Relaxed structures: Pbcn FeAl3Si2(001) on Pm-3m TbMg(100)

2 cells of FeAl3Si2(001) on 5 of TbMg(100), with [1-10] along [012]; the film is strained by −0.4% and −0.4% in the plane and +0.3% along its normal. The learned potential PET-MAD placed the film on the substrate, for up to three pairs of terminations. DFT then relaxed up to 6 Å on each side of the interface, with the rest of the substrate held and the rest of the film rigid, and the same atoms of each slab alone.

The interface (36 Al, 12 Fe, 20 Mg, 24 Si and 20 Tb atoms), relaxed in r2SCAN+rVV10:
112
Lattice="3.7885 7.577 0 -7.577 3.7885 0 0 0 43.2" pbc="T T F"
Mg -1.895 1.894 7.58
Mg -5.683 5.682 7.58
Mg -1.895 5.682 7.58
Mg 1.894 5.682 7.58
Mg -1.895 9.471 7.58
Tb -3.791 3.788 9.534
Tb -0.002 3.788 9.534
Tb -3.791 7.577 9.534
Tb -0.002 7.577 9.534
Tb 3.786 7.577 9.534
Mg -1.893 1.894 11.45
Mg -5.681 5.682 11.45
Mg -1.893 5.682 11.45
Mg 1.896 5.682 11.45
Mg -1.893 9.471 11.45
Tb 0 0 13.33
Tb -3.788 3.789 13.33
Tb 0 3.788 13.33
Tb -3.788 7.577 13.33
Tb 0 7.577 13.33
Mg -1.894 1.894 15.225
Mg -5.683 5.683 15.225
Mg -1.894 5.683 15.225
Mg 1.894 5.683 15.225
Mg -1.894 9.471 15.225
Tb -0.068 7.622 16.942
Tb -3.871 3.751 16.958
Tb 0.162 3.786 17.027
Tb -3.906 7.68 17.308
Tb -3.72 11.325 17.265
Mg -1.918 5.558 18.628
Mg -1.949 1.92 18.729
Mg 1.348 6.498 19.526
Mg -1.829 9.329 19.468
Tb -4.969 5.344 19.595
Mg -0.004 3.649 20.135
Tb 0.203 0.531 21.48
Tb -4.746 8.3 21.505
Tb -3.102 2.717 21.559
Tb -1.564 6.343 21.578
Al -4.41 5.221 22.681
Al 1.331 7.017 22.7
Al -2.004 9.139 22.732
Al -0.164 3.387 22.81
Al -1.897 1.667 24.102
Al -1.97 4.825 24.111
Al -3.731 7.364 24.122
Al -3.84 10.481 24.107
Si -4.273 2.879 24.309
Si 1.448 4.763 24.31
Si -6.433 5.278 24.344
Si -0.717 7.218 24.297
Fe -0.261 3.202 25.23
Fe -4.149 5.073 25.217
Fe 1.548 6.961 25.228
Fe -2.154 8.887 25.241
Si -0.613 0.933 26.125
Si -2.499 3.454 26.133
Si -2.493 6.612 26.142
Si -4.385 9.141 26.141
Al -5.865 3.549 26.233
Al -0.185 5.45 26.209
Al -5.542 6.823 26.226
Al 0.137 8.715 26.222
Al -0.251 3.116 27.556
Al -4.084 4.993 27.555
Al 1.594 6.878 27.556
Al -2.146 8.796 27.561
Al -0.375 0.751 28.841
Al -2.577 3.162 28.835
Al -2.269 6.434 28.841
Al -4.471 8.845 28.835
Si -5.652 3.379 29.006
Si 0.031 5.273 29.006
Si -5.619 6.539 29.011
Si 0.064 8.433 29.011
Fe -0.25 3.029 29.906
Fe -4.04 4.924 29.908
Fe 1.643 6.819 29.908
Fe -2.144 8.712 29.906
Si -1.861 1.487 30.808
Si -1.835 4.642 30.807
Si -3.756 7.169 30.808
Si -3.729 10.325 30.807
Al -4.157 2.649 30.976
Al 1.525 4.543 30.976
Al -6.366 5.051 30.975
Al -0.683 6.945 30.975
Al -0.266 3.082 32.249
Al -2.16 8.765 32.249
Al -4.055 4.986 32.254
Al 1.627 6.88 32.254
Al -2.112 1.666 33.499
Al -1.72 4.95 33.492
Al -4.007 7.349 33.499
Al -3.614 10.633 33.492
Si -4.402 2.836 33.69
Si 1.281 4.73 33.69
Si -6.279 5.364 33.69
Si -0.596 7.258 33.69
Fe -0.333 3.196 34.577
Fe -4.066 5.111 34.581
Fe 1.617 7.005 34.581
Fe -2.227 8.879 34.577
Si -0.535 0.959 35.355
Si -2.559 3.45 35.357
Si -2.429 6.642 35.355
Si -4.453 9.132 35.357
Al -5.814 3.602 35.629
Al -0.131 5.496 35.629
Al -5.612 6.83 35.627
Al 0.071 8.724 35.627

The strained slab of Pbcn FeAl3Si2(001) alone (36 Al, 12 Fe and 24 Si atoms), relaxed in r2SCAN+rVV10:
72
Lattice="3.7885 7.577 0 -7.577 3.7885 0 0 0 25.92" pbc="T T F"
Al 0.11 3.331 6.528
Al -4.521 4.948 6.531
Al 1.163 6.844 6.531
Al -1.784 9.015 6.528
Al -2.023 1.736 7.811
Al -1.877 4.944 7.808
Al -3.918 7.418 7.811
Al -3.771 10.626 7.808
Si -4.281 2.894 8.142
Si 1.402 4.789 8.14
Si -6.442 5.328 8.137
Si -0.759 7.222 8.137
Fe -0.304 3.223 8.99
Fe -4.144 5.099 8.997
Fe 1.539 6.994 8.997
Fe -2.199 8.905 8.99
Si -0.661 0.958 9.842
Si -2.5 3.503 9.842
Si -2.555 6.64 9.842
Si -4.395 9.186 9.842
Al -5.918 3.571 10.03
Al -0.235 5.466 10.03
Al -5.545 6.85 10.032
Al 0.137 8.744 10.032
Al -0.27 3.107 11.317
Al -4.105 4.983 11.32
Al 1.577 6.878 11.32
Al -2.164 8.79 11.317
Al -0.395 0.749 12.602
Al -2.597 3.159 12.595
Al -2.29 6.432 12.602
Al -4.491 8.842 12.595
Si -5.672 3.376 12.766
Si 0.011 5.271 12.766
Si -5.639 6.536 12.771
Si 0.043 8.431 12.771
Fe -0.27 3.027 13.666
Fe -4.06 4.922 13.668
Fe 1.623 6.816 13.668
Fe -2.164 8.71 13.666
Si -1.881 1.484 14.569
Si -1.855 4.639 14.567
Si -3.776 7.167 14.569
Si -3.749 10.322 14.567
Al -4.178 2.647 14.736
Al 1.505 4.541 14.736
Al -6.386 5.049 14.735
Al -0.704 6.943 14.735
Al -0.286 3.08 16.009
Al -4.075 4.984 16.014
Al 1.607 6.878 16.014
Al -2.18 8.763 16.009
Al -2.133 1.664 17.259
Al -1.74 4.948 17.252
Al -4.027 7.347 17.259
Al -3.634 10.63 17.252
Si -6.3 5.362 17.45
Si -0.617 7.256 17.45
Si -4.422 2.834 17.451
Si 1.261 4.728 17.451
Fe -0.353 3.194 18.337
Fe -4.086 5.108 18.341
Fe 1.596 7.003 18.341
Fe -2.247 8.877 18.337
Si -0.555 0.957 19.115
Si -2.579 3.447 19.117
Si -2.449 6.639 19.115
Si -4.473 9.13 19.117
Al -5.834 3.6 19.389
Al -0.151 5.494 19.389
Al -5.632 6.827 19.388
Al 0.051 8.722 19.388

The interface (36 Al, 12 Fe, 20 Mg, 24 Si and 20 Tb atoms), relaxed in r2SCAN+rVV10:
112
Lattice="3.7885 7.577 0 -7.577 3.7885 0 0 0 43.2" pbc="T T F"
Mg -1.895 1.894 7.331
Mg -5.683 5.682 7.331
Mg -1.895 5.682 7.331
Mg 1.894 5.682 7.331
Mg -1.895 9.471 7.331
Tb -3.791 3.788 9.284
Tb -0.002 3.788 9.284
Tb -3.791 7.577 9.284
Tb -0.002 7.577 9.284
Tb 3.786 7.577 9.284
Mg -1.893 1.894 11.2
Mg -5.681 5.682 11.2
Mg -1.893 5.682 11.2
Mg 1.896 5.682 11.2
Mg -1.893 9.471 11.2
Tb 0 0 13.081
Tb -3.788 3.789 13.081
Tb 0 3.788 13.081
Tb -3.788 7.577 13.081
Tb 0 7.577 13.081
Mg -1.894 1.894 14.975
Mg -5.683 5.683 14.975
Mg -1.894 5.683 14.975
Mg 1.894 5.683 14.975
Mg -1.894 9.471 14.975
Tb -3.822 3.824 16.838
Tb 0.009 3.766 16.786
Tb -3.748 7.575 16.816
Tb 3.762 7.543 16.927
Tb 0.036 7.558 16.855
Mg -1.818 5.621 18.601
Mg -1.937 1.94 18.719
Mg 1.909 5.524 18.792
Mg -5.774 5.755 18.802
Mg -1.833 9.492 18.793
Tb -3.536 7.457 20.607
Tb -3.797 3.97 20.712
Tb 0.094 7.408 20.739
Tb -0.307 3.806 20.82
Tb 3.6 7.623 20.983
Al -5.745 5.971 21.648
Al -1.762 9.406 21.651
Al -4.216 9.093 23.018
Al -2.242 3.164 23.068
Al -5.563 3.725 23.215
Al 0.324 5.474 23.163
Si 1.542 7.832 23.154
Si 0.049 2.037 23.319
Si -4.066 5.91 23.297
Si -1.787 7.63 23.264
Fe -0.222 9.329 24.021
Fe 1.744 3.608 24.054
Fe -2.022 5.535 24.137
Fe 3.594 7.488 24.228
Si -0.542 3.907 24.967
Si -3.695 3.969 24.99
Si 1.99 5.9 25.03
Si -2.457 9.607 24.969
Al -1.755 1.621 25.227
Al -0.295 7.036 25.21
Al -3.611 7.394 25.234
Al -5.992 5.168 25.282
Al 1.585 3.685 26.447
Al -0.33 9.341 26.434
Al -2.171 5.555 26.459
Al 3.518 7.454 26.495
Al -0.758 3.743 27.742
Al -4.007 4.058 27.749
Al 1.676 5.952 27.749
Al -2.652 9.426 27.742
Si -1.913 1.441 27.918
Si -6.316 5.202 27.914
Si -3.808 7.124 27.918
Si -0.633 7.096 27.914
Fe 1.53 3.63 28.816
Fe -2.26 5.525 28.813
Fe 3.423 7.42 28.813
Fe -0.364 9.313 28.816
Si -5.701 3.33 29.714
Si -2.527 3.311 29.716
Si -0.019 5.225 29.714
Si -4.421 8.993 29.716
Al -0.219 2.171 29.883
Al -4.55 5.634 29.882
Al 1.133 7.528 29.882
Al -2.114 7.854 29.883
Al 1.587 3.67 31.148
Al -0.307 9.352 31.148
Al -2.196 5.546 31.174
Al 3.487 7.44 31.174
Al -2.216 3.204 32.423
Al -4.11 8.887 32.423
Al -5.503 3.586 32.453
Al 0.18 5.48 32.453
Si -4.344 5.896 32.627
Si 1.338 7.79 32.627
Si 0.103 2.105 32.651
Si -1.792 7.787 32.651
Fe 1.716 3.699 33.44
Fe -0.178 9.382 33.44
Fe -2.072 5.572 33.505
Fe 3.61 7.466 33.505
Si -3.696 4.087 34.312
Si 1.987 5.981 34.312
Si -0.592 3.961 34.356
Si -2.486 9.644 34.356
Al -1.657 1.584 34.619
Al -6.061 5.16 34.635
Al -0.378 7.054 34.635
Al -3.551 7.266 34.619
Al 1.526 3.92 35.857
Al -0.368 9.603 35.857

The strained slab of Pbcn FeAl3Si2(001) alone (36 Al, 12 Fe and 24 Si atoms), relaxed in r2SCAN+rVV10:
72
Lattice="3.7885 7.577 0 -7.577 3.7885 0 0 0 28" pbc="T T F"
Al -5.851 7.082 6.942
Al -0.168 8.976 6.942
Al -2.237 3.323 8.219
Al -5.528 3.491 8.232
Al 0.155 5.385 8.232
Al -4.132 9.006 8.219
Si 0.005 2.078 8.471
Si -4.259 5.714 8.493
Si 1.424 7.609 8.493
Si -1.889 7.761 8.471
Fe 1.714 3.655 9.346
Fe -2.077 5.554 9.314
Fe 3.606 7.448 9.314
Fe -0.18 9.339 9.346
Si -3.691 3.941 10.203
Si -0.526 3.938 10.191
Si 1.992 5.835 10.203
Si -2.42 9.621 10.191
Al -1.724 1.637 10.379
Al -6.028 5.112 10.366
Al -0.346 7.007 10.366
Al -3.618 7.319 10.379
Al -2.171 5.512 11.647
Al 3.512 7.407 11.647
Al 1.607 3.593 11.66
Al -0.287 9.276 11.66
Al -0.748 3.705 12.926
Al -3.998 4.02 12.933
Al 1.685 5.915 12.933
Al -2.643 9.388 12.926
Si -1.904 1.403 13.102
Si -6.307 5.164 13.098
Si -3.798 7.086 13.102
Si -0.624 7.058 13.098
Fe 1.539 3.593 14
Fe -2.25 5.487 13.997
Fe 3.432 7.382 13.997
Fe -0.355 9.275 14
Si -5.692 3.293 14.898
Si -2.518 3.273 14.9
Si -0.009 5.187 14.898
Si -4.412 8.955 14.9
Al -0.21 2.133 15.067
Al -4.54 5.596 15.066
Al 1.143 7.49 15.066
Al -2.104 7.816 15.067
Al 1.597 3.632 16.332
Al -0.297 9.315 16.332
Al -2.186 5.508 16.357
Al 3.497 7.402 16.357
Al -2.207 3.166 17.606
Al -5.494 3.548 17.637
Al 0.189 5.442 17.637
Al -4.101 8.849 17.606
Si 0.112 2.067 17.834
Si -4.335 5.858 17.81
Si -1.782 7.75 17.834
Si 1.348 7.752 17.81
Fe 1.726 3.661 18.624
Fe -0.169 9.344 18.624
Fe -2.063 5.534 18.688
Fe 3.62 7.428 18.688
Si -0.583 3.923 19.54
Si -3.687 4.049 19.496
Si 1.996 5.943 19.496
Si -2.477 9.606 19.54
Al -1.647 1.546 19.803
Al -6.052 5.122 19.819
Al -0.369 7.016 19.819
Al -3.541 7.228 19.803
Al 1.535 3.882 21.041
Al -0.359 9.565 21.041

The interface (36 Al, 12 Fe, 20 Mg, 24 Si and 20 Tb atoms), relaxed in r2SCAN+rVV10:
112
Lattice="3.7885 7.577 0 -7.577 3.7885 0 0 0 43.2" pbc="T T F"
Mg -1.895 1.894 7.429
Mg -5.683 5.682 7.429
Mg -1.895 5.682 7.429
Mg 1.894 5.682 7.429
Mg -1.895 9.471 7.429
Tb -3.791 3.788 9.383
Tb -0.002 3.788 9.383
Tb -3.791 7.577 9.383
Tb -0.002 7.577 9.383
Tb 3.786 7.577 9.383
Mg -1.893 1.894 11.299
Mg -5.681 5.682 11.299
Mg -1.893 5.682 11.299
Mg 1.896 5.682 11.299
Mg -1.893 9.471 11.299
Tb 0 0 13.18
Tb -3.788 3.789 13.18
Tb 0 3.788 13.18
Tb -3.788 7.577 13.18
Tb 0 7.577 13.18
Mg -1.894 1.894 15.074
Mg -5.683 5.683 15.074
Mg -1.894 5.683 15.074
Mg 1.894 5.683 15.074
Mg -1.894 9.471 15.074
Tb -3.803 3.79 16.927
Tb 0.03 7.51 16.931
Tb -3.77 7.598 16.867
Tb -7.544 3.799 17.018
Tb -0.074 3.794 17.027
Mg -1.828 9.355 18.737
Mg -1.977 5.715 18.813
Mg -5.611 5.909 18.786
Mg -2.023 1.79 18.892
Mg 1.946 5.629 18.889
Tb -3.964 3.8 20.586
Tb -7.272 3.963 20.725
Tb -3.576 7.702 20.835
Tb 0.021 7.314 20.883
Tb -0.361 3.696 20.952
Al -2.944 2.018 22.719
Al -2.742 5.446 22.729
Al 2.401 7.111 22.885
Si -5.542 3.229 23.01
Al -5.406 7.968 22.976
Si -0.052 5.408 23.13
Si -1.773 7.928 23.072
Si -0.066 1.93 23.155
Fe -5.345 5.579 23.795
Fe -1.508 3.683 23.936
Fe -3.434 9.36 23.905
Fe 0.323 7.476 24.048
Si -3.74 3.955 24.609
Si -3.696 7.101 24.61
Si -1.842 1.416 24.869
Al -7.085 3.994 24.917
Si 1.915 5.822 24.911
Al 0.743 3.495 25.012
Al -1.04 9.276 25.04
Al -1.478 5.979 25.077
Al -5.259 5.453 26.184
Al -3.394 9.227 26.236
Al -1.548 3.581 26.258
Al 0.364 7.367 26.311
Al -1.595 1.225 27.549
Al -3.834 3.635 27.53
Al 1.879 5.521 27.549
Al -3.514 6.889 27.538
Si 0.72 3.223 27.711
Si -6.889 3.851 27.706
Si -1.206 5.745 27.706
Si -1.174 8.905 27.711
Fe -1.487 3.502 28.606
Fe -5.277 5.397 28.609
Fe 0.406 7.291 28.609
Fe -3.382 9.184 28.606
Si -3.099 1.959 29.509
Si -3.072 5.114 29.507
Si 2.61 7.008 29.507
Si -4.993 7.642 29.509
Al -0.027 1.735 29.675
Al -5.395 3.121 29.676
Al 0.288 5.016 29.676
Al -1.921 7.417 29.675
Al -1.522 3.552 30.95
Al -3.417 9.234 30.95
Al -5.274 5.465 30.953
Al 0.408 7.359 30.953
Al -3.379 2.147 32.214
Al -2.941 5.451 32.209
Al 2.742 7.346 32.209
Al -5.273 7.83 32.214
Si 0.078 2.097 32.424
Si -5.684 3.333 32.424
Si -0.001 5.227 32.424
Si -1.816 7.779 32.424
Fe -1.575 3.691 33.283
Fe -5.316 5.601 33.284
Fe 0.367 7.495 33.284
Fe -3.469 9.373 33.283
Si -1.754 1.463 34.075
Si -3.838 3.929 34.065
Si 1.845 5.823 34.065
Si -3.649 7.146 34.075
Al 0.695 3.514 34.469
Al -7.031 4.094 34.47
Al -1.349 5.989 34.47
Al -1.2 9.197 34.469
Al -1.964 3.474 35.739
Al -4.891 5.65 35.737
Al 0.792 7.544 35.737
Al -3.859 9.156 35.739

The strained slab of Pbcn FeAl3Si2(001) alone (36 Al, 12 Fe and 24 Si atoms), relaxed in r2SCAN+rVV10:
72
Lattice="3.7885 7.577 0 -7.577 3.7885 0 0 0 25.92" pbc="T T F"
Al -3.222 2.136 6.526
Al -3.09 5.337 6.525
Al 2.593 7.231 6.525
Al -5.117 7.817 6.526
Si -0.035 1.982 6.821
Si -5.548 3.3 6.821
Si 0.135 5.195 6.82
Si -1.929 7.664 6.822
Fe -1.515 3.649 7.59
Fe -5.364 5.522 7.59
Fe 0.32 7.418 7.59
Fe -3.41 9.331 7.59
Si -1.856 1.383 8.48
Si -3.731 3.914 8.479
Si 1.951 5.809 8.479
Si -3.751 7.064 8.48
Al -7.128 3.998 8.649
Al -1.445 5.893 8.649
Al 0.812 3.487 8.651
Al -1.083 9.17 8.651
Al -1.503 3.541 9.912
Al -5.31 5.428 9.913
Al 0.373 7.322 9.913
Al -3.397 9.223 9.912
Al -1.623 1.198 11.182
Al -3.812 3.62 11.177
Al 1.871 5.514 11.177
Al -3.517 6.88 11.182
Si 0.716 3.201 11.358
Si -6.893 3.83 11.353
Si -1.21 5.724 11.353
Si -1.178 8.884 11.358
Fe -1.492 3.481 12.253
Fe -5.281 5.376 12.255
Fe 0.401 7.27 12.255
Fe -3.386 9.163 12.253
Si -3.103 1.938 13.156
Si -3.076 5.093 13.154
Si 2.606 6.987 13.154
Si -4.997 7.621 13.156
Al -0.031 1.714 13.322
Al -5.399 3.1 13.322
Al 0.284 4.995 13.322
Al -1.925 7.396 13.322
Al -1.526 3.531 14.596
Al -5.278 5.444 14.6
Al 0.404 7.338 14.6
Al -3.421 9.213 14.596
Al -3.383 2.126 15.861
Al -2.945 5.43 15.855
Al 2.738 7.325 15.855
Al -5.277 7.809 15.861
Si 0.074 2.076 16.071
Si -5.688 3.312 16.071
Si -0.005 5.206 16.071
Si -1.82 7.758 16.071
Fe -1.579 3.67 16.93
Fe -5.32 5.58 16.931
Fe 0.363 7.474 16.931
Fe -3.473 9.352 16.93
Si -1.759 1.442 17.722
Si -3.842 3.908 17.712
Si 1.841 5.802 17.712
Si -3.653 7.125 17.722
Al 0.691 3.493 18.115
Al -7.035 4.073 18.117
Al -1.353 5.968 18.117
Al -1.204 9.176 18.115
Al -1.968 3.453 19.386
Al -4.895 5.629 19.384
Al 0.788 7.523 19.384
Al -3.863 9.135 19.386
